Relaxed structures from a DFT study of As on Ga's site at the I2 stacking fault on (0001) in GaN (P63mc)

They can include metastable forms and reference structures, such as a clean host or a free molecule. Learned potentials proposed many of the starting structures, and made any amorphous part.

A guest at one site (AsGa119N120), relaxed in r2SCAN:
240
Lattice="9.551 -5.5143 0 0 11.0286 0 -1.5918 -0.9191 25.9299" pbc="T T T"
Ga 3.222 -0.058 0.033
Ga 6.398 -0.02 0.01
Ga 4.844 2.75 0.033
Ga 7.99 2.755 0.014
Ga 6.383 5.502 0.007
Ga 4.792 8.243 0.014
Ga 1.609 8.262 0.007
N 7.978 -2.77 1.946
N 0.018 -0.011 1.95
N 1.618 2.74 1.933
N 0.019 5.502 1.946
N 3.201 5.501 1.95
N 4.792 -2.773 1.962
N 3.204 -0.022 1.972
N 6.387 -0.013 1.96
N 4.804 2.748 1.972
N 7.98 2.748 1.962
N 6.384 5.501 1.957
N 1.61 8.261 1.957
Ga 6.388 -3.689 2.595
Ga 1.604 -0.933 2.602
Ga 4.799 -0.937 2.606
Ga 7.981 -0.933 2.592
Ga 0.02 1.828 2.586
Ga 3.205 1.824 2.592
Ga 6.393 1.824 2.606
Ga 1.61 4.58 2.586
Ga 4.792 4.589 2.602
Ga 7.978 4.587 2.598
Ga 0.02 7.338 2.595
Ga 3.199 7.338 2.598
N 6.383 -3.686 4.545
N 1.604 -0.929 4.55
N 7.975 -0.93 4.543
N 0.016 1.83 4.538
N 3.198 1.828 4.542
N 1.606 4.583 4.538
N 4.789 4.587 4.55
N 7.974 4.587 4.547
N 0.015 7.342 4.545
N 3.197 7.342 4.547
N 4.792 -0.93 4.553
N 6.384 1.827 4.553
Ga 4.79 -2.769 5.189
Ga 7.975 -2.767 5.185
Ga 0.013 -0.007 5.187
Ga 3.197 -0.009 5.187
Ga 6.384 -0.011 5.19
Ga 1.606 2.747 5.184
Ga 4.789 2.748 5.187
Ga 7.975 2.749 5.188
Ga 0.015 5.503 5.184
Ga 3.195 5.504 5.187
Ga 6.381 5.506 5.188
Ga 1.605 8.261 5.188
N 4.784 -2.765 7.138
N 7.969 -2.764 7.135
N 0.009 -0.005 7.137
N 3.193 -0.006 7.137
N 6.377 -0.007 7.139
N 1.601 2.75 7.134
N 4.784 2.75 7.137
N 7.969 2.751 7.138
N 0.009 5.507 7.135
N 3.191 5.507 7.137
N 6.376 5.508 7.138
N 1.601 8.265 7.138
Ga 6.376 -3.683 7.778
Ga 1.6 -0.925 7.777
Ga 4.784 -0.926 7.778
Ga 7.969 -0.926 7.778
Ga 0.009 1.832 7.778
Ga 3.192 1.832 7.778
Ga 6.376 1.832 7.777
Ga 1.6 4.588 7.778
Ga 4.783 4.589 7.777
Ga 7.968 4.589 7.778
Ga 0.009 7.345 7.778
Ga 3.192 7.345 7.778
N 6.371 -3.68 9.728
N 1.596 -0.922 9.728
N 4.779 -0.923 9.728
N 7.963 -0.923 9.728
N 0.004 1.835 9.727
N 3.187 1.834 9.728
N 6.371 1.835 9.727
N 1.595 4.591 9.727
N 4.779 4.591 9.727
N 7.963 4.592 9.728
N 0.004 7.349 9.728
N 3.187 7.348 9.728
Ga 4.778 -2.761 10.367
Ga 7.962 -2.76 10.367
Ga 0.004 -0.003 10.367
Ga 3.187 -0.004 10.368
Ga 6.37 -0.003 10.366
Ga 1.595 2.753 10.367
Ga 4.779 2.753 10.366
Ga 7.963 2.754 10.366
Ga 0.003 5.511 10.367
Ga 3.186 5.51 10.366
Ga 6.37 5.511 10.366
Ga 1.595 8.268 10.366
N 4.772 -2.758 12.319
N 7.957 -2.757 12.318
N -0.001 0 12.319
N 3.182 -0.001 12.32
N 6.365 0.001 12.318
N 1.59 2.756 12.319
N 4.774 2.755 12.318
N 7.958 2.759 12.318
N -0.002 5.514 12.319
N 3.181 5.512 12.318
N 6.365 5.514 12.318
N 1.591 8.271 12.318
Ga 7.956 -4.596 12.96
Ga 3.181 -1.838 12.963
Ga 6.363 -1.837 12.957
Ga 1.59 0.918 12.962
Ga 4.773 0.919 12.963
Ga 7.957 0.921 12.96
Ga -0.003 3.676 12.96
Ga 3.182 3.674 12.96
Ga 6.364 3.676 12.96
Ga 1.589 6.434 12.96
Ga 4.771 6.432 12.96
Ga 0 9.191 12.96
N 7.95 -4.594 14.911
N 3.176 -1.834 14.917
N 6.357 -1.834 14.906
N 1.585 0.921 14.915
N 4.767 0.921 14.916
N 7.952 0.926 14.911
N -0.007 3.681 14.911
N 3.179 3.675 14.912
N 6.358 3.677 14.911
N 1.585 6.438 14.911
N 4.764 6.434 14.911
N -0.003 9.193 14.912
Ga 6.355 -3.671 15.547
Ga 7.947 -0.913 15.548
Ga 1.589 4.6 15.549
Ga 7.952 4.593 15.549
Ga 1.585 -0.915 15.562
Ga 4.768 -0.916 15.56
Ga -0.008 1.841 15.553
Ga 3.175 1.84 15.562
Ga 6.359 1.841 15.559
Ga 4.768 4.597 15.558
Ga -0.007 7.356 15.558
Ga 3.175 7.356 15.559
N 6.345 -3.667 17.492
N 1.581 -0.91 17.517
N 4.765 -0.914 17.512
N 7.939 -0.906 17.492
N -0.017 1.846 17.502
N 3.169 1.84 17.517
N 6.352 1.842 17.51
N 1.592 4.606 17.495
N 4.764 4.599 17.51
N 7.949 4.587 17.495
N -0.01 7.358 17.51
N 3.171 7.361 17.51
Ga 7.931 -4.599 18.116
Ga 6.36 -1.835 18.15
Ga 7.946 0.925 18.15
Ga -0.012 3.7 18.116
Ga 6.356 3.68 18.149
Ga 1.581 6.439 18.149
Ga 4.762 6.439 18.15
Ga 3.174 -1.832 18.153
Ga 1.57 0.93 18.157
Ga 4.764 0.922 18.153
Ga 3.172 3.68 18.151
Ga -0.01 9.196 18.152
N 7.905 -4.615 20.04
N -0.011 3.731 20.04
N 3.173 -1.828 20.111
N 6.361 -1.836 20.101
N 1.551 0.941 20.124
N 4.76 0.921 20.111
N 7.944 0.935 20.098
N 3.17 3.67 20.112
N 6.352 3.681 20.101
N 1.579 6.442 20.101
N 4.752 6.436 20.098
N -0.003 9.203 20.112
Ga 1.586 -0.901 20.736
Ga 4.774 -0.92 20.747
Ga 3.164 1.832 20.736
Ga 6.356 1.848 20.743
Ga -0.096 1.892 20.678
Ga 1.572 4.598 20.732
Ga 4.761 4.6 20.741
Ga 7.945 4.608 20.732
Ga -0.013 7.36 20.741
Ga 3.168 7.355 20.743
Ga 6.355 -3.677 20.751
Ga 7.952 -0.91 20.751
N -0.5 2.125 22.463
N 6.244 -3.687 22.698
N 1.657 -0.925 22.731
N 4.782 -0.925 22.7
N 7.905 -0.81 22.698
N 3.22 1.782 22.731
N 6.359 1.875 22.696
N 1.575 4.585 22.692
N 4.747 4.577 22.697
N 7.958 4.612 22.692
N 3.146 7.339 22.696
N 0 7.383 22.697
Ga 7.882 -4.558 23.3
Ga 6.384 -1.849 23.316
Ga 7.947 0.977 23.344
Ga -0.072 3.722 23.3
Ga 3.163 3.67 23.346
Ga 6.36 3.697 23.337
Ga 1.569 6.427 23.337
Ga 4.718 6.413 23.344
Ga -0.006 9.209 23.346
Ga 3.234 -1.876 23.357
As 1.569 0.931 23.359
Ga 4.832 0.892 23.357
N 7.981 -4.604 25.269
N 3.217 -1.869 25.304
N 6.389 -1.852 25.281
N 1.687 0.862 25.338
N 4.817 0.903 25.304
N 7.98 0.92 25.299
N 0.018 3.659 25.269
N 3.197 3.655 25.295
N 6.384 3.672 25.292
N 1.603 6.419 25.292
N 4.784 6.412 25.299
N 0.024 9.187 25.295
Ga 6.384 -3.689 25.92
Ga -1.574 -0.92 25.926
Ga 0.02 1.825 25.908
Ga -1.574 4.584 25.92
Ga 1.6 4.578 25.926

A guest at one site (AsGa119N120), relaxed in r2SCAN:
240
Lattice="9.551 -5.5143 0 0 11.0286 0 -1.5918 -0.9191 25.9299" pbc="T T T"
Ga 7.959 -2.757 0.003
Ga 0.012 0.006 0.011
Ga 6.357 0.006 0.011
Ga 7.961 2.757 0.003
Ga 0 5.514 0.003
Ga 3.185 5.501 0.011
Ga 6.369 5.514 0.003
Ga 1.593 8.269 0.003
Ga 4.776 8.269 0.003
Ga 3.185 -0.034 0.105
N 3.185 1.838 0.123
Ga 1.564 2.773 0.105
Ga 4.805 2.773 0.105
N 4.782 -2.772 1.949
N 7.945 -2.756 1.949
N 7.975 2.759 1.949
N -0.009 5.526 1.949
N 6.378 5.526 1.949
N 1.587 8.256 1.949
N 0.005 0.002 1.958
N 6.364 0.002 1.958
N 3.185 5.509 1.958
N 3.185 -0.11 2.05
N 1.498 2.811 2.05
N 4.871 2.811 2.05
Ga 3.185 1.838 2.403
Ga 6.368 -3.677 2.599
Ga 1.578 -0.946 2.635
Ga 4.791 -0.946 2.635
Ga 7.96 -0.92 2.595
Ga -0.029 1.838 2.635
Ga 6.398 1.838 2.635
Ga 1.578 4.621 2.635
Ga 4.791 4.621 2.635
Ga 7.96 4.595 2.595
Ga 0.001 7.352 2.599
Ga 3.185 7.352 2.595
N 7.965 -0.922 4.548
N 3.185 1.838 4.482
N 7.956 4.592 4.548
N 3.185 7.357 4.548
N 6.368 -3.677 4.551
N 1.577 -0.928 4.576
N 4.792 -0.928 4.576
N -0.015 1.828 4.576
N 6.384 1.828 4.576
N 1.593 4.613 4.576
N 4.776 4.613 4.576
N 0.001 7.352 4.551
Ga 4.777 -2.762 5.199
Ga 7.956 -2.756 5.199
Ga -0.007 -0.005 5.203
Ga 3.185 0.019 5.154
Ga 6.376 -0.005 5.203
Ga 1.61 2.747 5.154
Ga 4.759 2.747 5.154
Ga 7.964 2.758 5.199
Ga -0.002 5.516 5.199
Ga 3.185 5.523 5.203
Ga 6.372 5.516 5.199
Ga 1.592 8.267 5.199
N 4.776 -2.762 7.148
N 7.957 -2.755 7.148
N 3.185 0.001 7.124
N 1.594 2.756 7.124
N 4.775 2.756 7.123
N 7.963 2.759 7.148
N -0.003 5.515 7.148
N 6.372 5.515 7.148
N 1.593 8.267 7.148
N -0.002 -0.002 7.151
N 6.371 -0.002 7.151
N 3.184 5.517 7.151
Ga 6.368 -3.677 7.783
Ga 1.598 -0.917 7.768
Ga 4.771 -0.917 7.768
Ga 7.96 -0.919 7.784
Ga 0.005 1.841 7.768
Ga 3.184 1.838 7.761
Ga 6.364 1.841 7.768
Ga 1.592 4.589 7.768
Ga 4.777 4.589 7.768
Ga 7.961 4.595 7.785
Ga 0.001 7.352 7.783
Ga 3.185 7.351 7.784
N 6.368 -3.677 9.733
N 1.594 -0.919 9.725
N 4.775 -0.919 9.725
N 7.961 -0.92 9.734
N 0.002 1.838 9.725
N 3.184 1.837 9.72
N 6.367 1.838 9.724
N 1.592 4.593 9.725
N 4.777 4.593 9.724
N 7.96 4.595 9.735
N 0.001 7.352 9.733
N 3.185 7.352 9.734
Ga 4.777 -2.756 10.36
Ga 7.962 -2.759 10.36
Ga 0.003 0 10.357
Ga 3.185 0.001 10.356
Ga 6.367 0 10.356
Ga 1.594 2.756 10.356
Ga 4.775 2.756 10.355
Ga 7.958 2.755 10.36
Ga 0.003 5.513 10.36
Ga 3.185 5.512 10.356
Ga 6.366 5.513 10.36
Ga 1.593 8.273 10.36
N 4.777 -2.757 12.316
N 7.961 -2.759 12.316
N 0.001 0 12.314
N 3.185 0 12.313
N 6.368 -0.001 12.313
N 1.593 2.757 12.313
N 4.775 2.756 12.312
N 7.959 2.756 12.316
N 0.002 5.514 12.316
N 3.184 5.514 12.313
N 6.367 5.513 12.316
N 1.593 8.272 12.316
Ga 7.959 -4.597 12.947
Ga 3.185 -1.838 12.948
Ga 6.37 -1.839 12.948
Ga 1.593 0.919 12.947
Ga 4.777 0.918 12.946
Ga 7.96 0.918 12.948
Ga 0.002 3.676 12.947
Ga 3.185 3.676 12.946
Ga 6.366 3.675 12.948
Ga 1.593 6.434 12.948
Ga 4.776 6.433 12.948
Ga -0.001 9.19 12.947
N 7.958 -4.597 14.903
N 3.186 -1.84 14.903
N 6.37 -1.839 14.903
N 1.593 0.918 14.904
N 4.779 0.918 14.902
N 7.96 0.918 14.904
N 0 3.678 14.903
N 3.185 3.678 14.902
N 6.367 3.675 14.903
N 1.593 6.434 14.903
N 4.776 6.433 14.904
N -0.001 9.188 14.903
Ga 6.366 -3.676 15.54
Ga 1.592 -0.923 15.533
Ga 4.778 -0.92 15.537
Ga 7.959 -0.918 15.541
Ga -0.003 1.839 15.533
Ga 3.188 1.839 15.533
Ga 6.37 1.838 15.54
Ga 1.593 4.597 15.537
Ga 4.778 4.596 15.54
Ga 7.958 4.593 15.537
Ga 0 7.35 15.54
Ga 3.185 7.35 15.541
N 6.364 -3.675 17.495
N 1.593 -0.927 17.487
N 4.78 -0.922 17.489
N 7.957 -0.917 17.495
N -0.005 1.841 17.487
N 3.191 1.841 17.487
N 6.372 1.839 17.495
N 1.593 4.599 17.489
N 4.779 4.597 17.495
N 7.956 4.593 17.49
N 0 7.348 17.495
N 3.185 7.348 17.495
Ga 7.953 -4.599 18.119
Ga 3.19 -1.843 18.119
Ga 6.369 -1.839 18.133
Ga 1.593 0.918 18.091
Ga 4.783 0.915 18.119
Ga 7.96 0.918 18.136
Ga 0 3.683 18.119
Ga 3.185 3.683 18.119
Ga 6.367 3.675 18.133
Ga 1.593 6.434 18.133
Ga 4.776 6.433 18.136
Ga -0.005 9.186 18.119
N 1.593 0.918 20.036
N 7.953 -4.601 20.072
N 3.193 -1.842 20.072
N 6.37 -1.84 20.089
N 4.783 0.913 20.072
N 7.96 0.918 20.093
N 0.002 3.684 20.072
N 3.183 3.684 20.072
N 6.366 3.675 20.089
N 1.593 6.435 20.089
N 4.776 6.433 20.093
N -0.007 9.187 20.072
Ga 6.37 -3.677 20.728
Ga 1.593 -0.92 20.65
Ga 4.778 -0.921 20.724
Ga 7.961 -0.921 20.728
Ga 0.001 1.838 20.65
Ga 3.185 1.838 20.65
Ga 6.366 1.837 20.728
Ga 1.593 4.596 20.724
Ga 4.775 4.593 20.728
Ga 7.958 4.594 20.724
Ga 0.002 7.354 20.728
Ga 3.184 7.354 20.728
N 1.593 -0.874 22.601
N 0.04 1.815 22.601
N 3.145 1.815 22.601
N 6.382 -3.679 22.683
N 4.775 -0.919 22.68
N 7.969 -0.93 22.683
N 6.355 1.835 22.683
N 1.593 4.593 22.68
N 4.768 4.584 22.683
N 7.962 4.596 22.68
N 0.005 7.365 22.683
N 3.18 7.365 22.683
Ga 7.963 -4.604 23.337
Ga 3.19 -1.832 23.337
Ga 6.369 -1.839 23.337
Ga 4.773 0.911 23.337
Ga 7.96 0.918 23.331
Ga 0.009 3.677 23.337
Ga 3.176 3.677 23.337
Ga 6.367 3.675 23.337
Ga 1.593 6.434 23.337
Ga 4.776 6.433 23.331
Ga -0.004 9.197 23.337
As 1.593 0.919 23.356
N 7.97 -4.588 25.278
N 3.173 -1.834 25.278
N 6.361 -1.835 25.283
N 4.766 0.926 25.278
N 7.96 0.918 25.275
N -0.001 3.663 25.278
N 3.186 3.663 25.278
N 6.375 3.68 25.283
N 1.593 6.425 25.283
N 4.776 6.433 25.275
N 0.013 9.195 25.278

A guest at one site (AsGa119N120), relaxed in r2SCAN:
240
Lattice="9.551 -5.5143 0 0 11.0286 0 -1.5918 -0.9191 25.9299" pbc="T T T"
Ga 7.955 -2.778 0.008
Ga 6.357 -0.06 0.006
Ga 3.242 0.025 0.02
Ga 9.53 0.004 -0.001
Ga 1.644 2.793 0.02
Ga 3.128 5.533 0.006
As 9.53 5.5 0.021
Ga 4.77 8.249 -0.001
Ga 1.573 8.276 0.008
N 4.799 2.769 1.943
N 7.979 2.772 1.931
N 6.392 5.521 1.931
N 4.794 -2.754 1.954
N 7.985 -2.755 1.957
N 3.228 0.015 1.966
N 6.39 -0.003 1.961
N 0.097 0.055 2.001
N 1.628 2.786 1.966
N 0.013 5.527 1.954
N 3.194 5.533 1.961
N 1.607 8.291 1.957
Ga 6.387 -3.677 2.588
Ga 1.662 -0.914 2.625
Ga 4.809 -0.919 2.606
Ga 7.979 -0.911 2.599
Ga 6.387 1.847 2.582
Ga 0.04 1.894 2.625
Ga 3.217 1.856 2.603
Ga 1.61 4.622 2.606
Ga 4.795 4.606 2.582
Ga 7.981 4.607 2.57
Ga 0.01 7.368 2.588
Ga 3.201 7.363 2.599
N 6.388 -3.668 4.542
N 7.98 -0.911 4.549
N 6.389 1.848 4.538
N 4.796 4.606 4.538
N 7.987 4.61 4.525
N 0.019 7.364 4.542
N 3.202 7.364 4.549
N 1.622 -0.912 4.564
N 4.798 -0.912 4.554
N 3.205 1.849 4.552
N 0.022 1.859 4.564
N 1.61 4.609 4.554
Ga 4.796 -2.751 5.19
Ga 7.974 -2.746 5.194
Ga 0.024 0.012 5.184
Ga 3.212 0.012 5.198
Ga 6.389 0.012 5.187
Ga 1.618 2.773 5.198
Ga 4.799 2.769 5.184
Ga 7.979 2.77 5.178
Ga 0.017 5.527 5.19
Ga 3.206 5.525 5.187
Ga 6.39 5.523 5.178
Ga 1.61 8.276 5.194
N 4.792 -2.751 7.14
N 7.973 -2.749 7.142
N 0.016 0.008 7.134
N 3.202 0.009 7.145
N 6.384 0.009 7.138
N 1.61 2.766 7.145
N 4.793 2.766 7.136
N 7.975 2.767 7.131
N 0.015 5.523 7.14
N 3.201 5.522 7.138
N 6.385 5.521 7.131
N 1.607 8.277 7.142
Ga 6.382 -3.671 7.779
Ga 1.607 -0.912 7.779
Ga 4.793 -0.912 7.781
Ga 7.974 -0.911 7.78
Ga 0.016 1.845 7.779
Ga 3.202 1.847 7.782
Ga 6.384 1.847 7.777
Ga 1.608 4.605 7.781
Ga 4.793 4.603 7.777
Ga 7.975 4.603 7.776
Ga 0.013 7.361 7.779
Ga 3.2 7.359 7.78
N 6.378 -3.673 9.729
N 1.603 -0.914 9.729
N 4.787 -0.915 9.73
N 7.97 -0.914 9.73
N 0.011 1.843 9.729
N 3.196 1.844 9.731
N 6.379 1.843 9.728
N 1.603 4.601 9.73
N 4.787 4.6 9.728
N 7.97 4.6 9.727
N 0.01 7.358 9.729
N 3.194 7.357 9.73
Ga 4.786 -2.753 10.369
Ga 7.969 -2.753 10.368
Ga 0.01 0.004 10.368
Ga 3.194 0.004 10.368
Ga 6.378 0.005 10.368
Ga 1.602 2.762 10.368
Ga 4.787 2.762 10.369
Ga 7.969 2.762 10.369
Ga 0.01 5.519 10.369
Ga 3.195 5.519 10.368
Ga 6.378 5.518 10.369
Ga 1.602 8.276 10.368
N 4.781 -2.755 12.321
N 7.965 -2.756 12.32
N 0.005 0.001 12.32
N 3.189 0.002 12.32
N 6.373 0.002 12.32
N 1.597 2.759 12.32
N 4.782 2.759 12.321
N 7.965 2.759 12.321
N 0.005 5.516 12.321
N 3.19 5.516 12.32
N 6.373 5.516 12.321
N 1.597 8.273 12.32
Ga 7.964 -4.594 12.962
Ga 3.188 -1.837 12.962
Ga 6.372 -1.837 12.961
Ga 1.596 0.92 12.962
Ga 4.78 0.92 12.962
Ga 7.965 0.92 12.963
Ga 0.005 3.677 12.962
Ga 3.188 3.678 12.962
Ga 6.373 3.678 12.963
Ga 1.597 6.435 12.961
Ga 4.781 6.435 12.963
Ga 0.005 9.192 12.962
N 7.96 -4.597 14.914
N 3.182 -1.839 14.913
N 6.368 -1.84 14.912
N 1.59 0.917 14.913
N 4.776 0.917 14.913
N 7.96 0.917 14.914
N 0 3.673 14.913
N 3.183 3.675 14.913
N 6.368 3.675 14.915
N 1.592 6.432 14.912
N 4.776 6.433 14.914
N 0 9.19 14.914
Ga 6.369 -3.678 15.557
Ga 1.591 -0.921 15.56
Ga 4.775 -0.923 15.556
Ga 7.959 -0.922 15.556
Ga -0.001 1.836 15.56
Ga 3.182 1.835 15.553
Ga 6.367 1.836 15.556
Ga 1.59 4.594 15.556
Ga 4.775 4.594 15.556
Ga 7.959 4.594 15.558
Ga 0.001 7.352 15.557
Ga 3.182 7.351 15.556
N 6.366 -3.68 17.506
N 1.585 -0.923 17.511
N 4.77 -0.928 17.505
N 7.954 -0.926 17.505
N -0.005 1.832 17.511
N 3.176 1.832 17.501
N 6.363 1.832 17.506
N 1.583 4.593 17.505
N 4.769 4.592 17.506
N 7.955 4.591 17.509
N 3.176 7.349 17.505
N -0.003 7.351 17.506
Ga 6.362 -1.843 18.15
Ga 4.766 0.911 18.139
Ga 7.959 0.912 18.141
Ga 3.173 3.67 18.139
Ga 6.361 3.671 18.145
Ga 1.586 6.429 18.15
Ga 4.771 6.434 18.141
Ga 7.954 -4.601 18.154
Ga 3.177 -1.843 18.15
Ga 1.587 0.915 18.152
Ga -0.006 3.67 18.15
Ga -0.007 9.187 18.154
N 7.95 -4.607 20.109
N 3.17 -1.844 20.102
N 6.359 -1.846 20.102
N 1.583 0.912 20.104
N 4.757 0.904 20.084
N 7.962 0.906 20.086
N -0.011 3.665 20.102
N 3.163 3.665 20.084
N 6.353 3.666 20.094
N 1.582 6.428 20.102
N 4.767 6.44 20.086
N -0.013 9.186 20.109
Ga 6.359 -3.684 20.744
Ga 1.582 -0.924 20.746
Ga 4.764 -0.927 20.742
Ga 7.95 -0.926 20.741
Ga -0.008 1.83 20.746
Ga 3.178 1.833 20.742
Ga 6.357 1.812 20.708
Ga 1.58 4.587 20.742
Ga 4.749 4.597 20.708
Ga 7.939 4.582 20.749
Ga -0.01 7.347 20.744
Ga 3.174 7.346 20.741
N 6.358 1.781 22.632
N 4.723 4.613 22.632
N 6.366 -3.691 22.704
N 1.578 -0.923 22.703
N 4.762 -0.937 22.69
N 7.948 -0.93 22.694
N -0.009 1.826 22.703
N 3.179 1.834 22.693
N 1.57 4.59 22.69
N 7.92 4.571 22.716
N 3.17 7.346 22.694
N -0.012 7.356 22.704
Ga 7.955 -4.615 23.328
Ga 3.174 -1.85 23.335
Ga 6.356 -1.848 23.333
Ga 1.593 0.918 23.339
Ga 4.77 0.908 23.343
Ga 7.942 0.914 23.324
Ga 6.274 3.621 23.27
Ga -0.014 3.672 23.335
Ga 3.173 3.675 23.343
Ga 1.579 6.426 23.333
Ga 4.764 6.418 23.324
Ga -0.018 9.195 23.328
N 5.869 3.387 25.055
N 3.177 -1.877 25.288
N 6.369 -1.871 25.29
N 0.038 -1.784 25.324
N 4.724 0.808 25.29
N -1.525 0.923 25.324
N 1.601 0.923 25.293
N 7.945 0.927 25.284
N -0.036 3.688 25.288
N 3.062 3.685 25.29
N 1.566 6.449 25.289
N 4.776 6.414 25.284
Ga 3.202 1.847 25.908
Ga 6.297 1.79 25.892
Ga 4.7 4.556 25.892
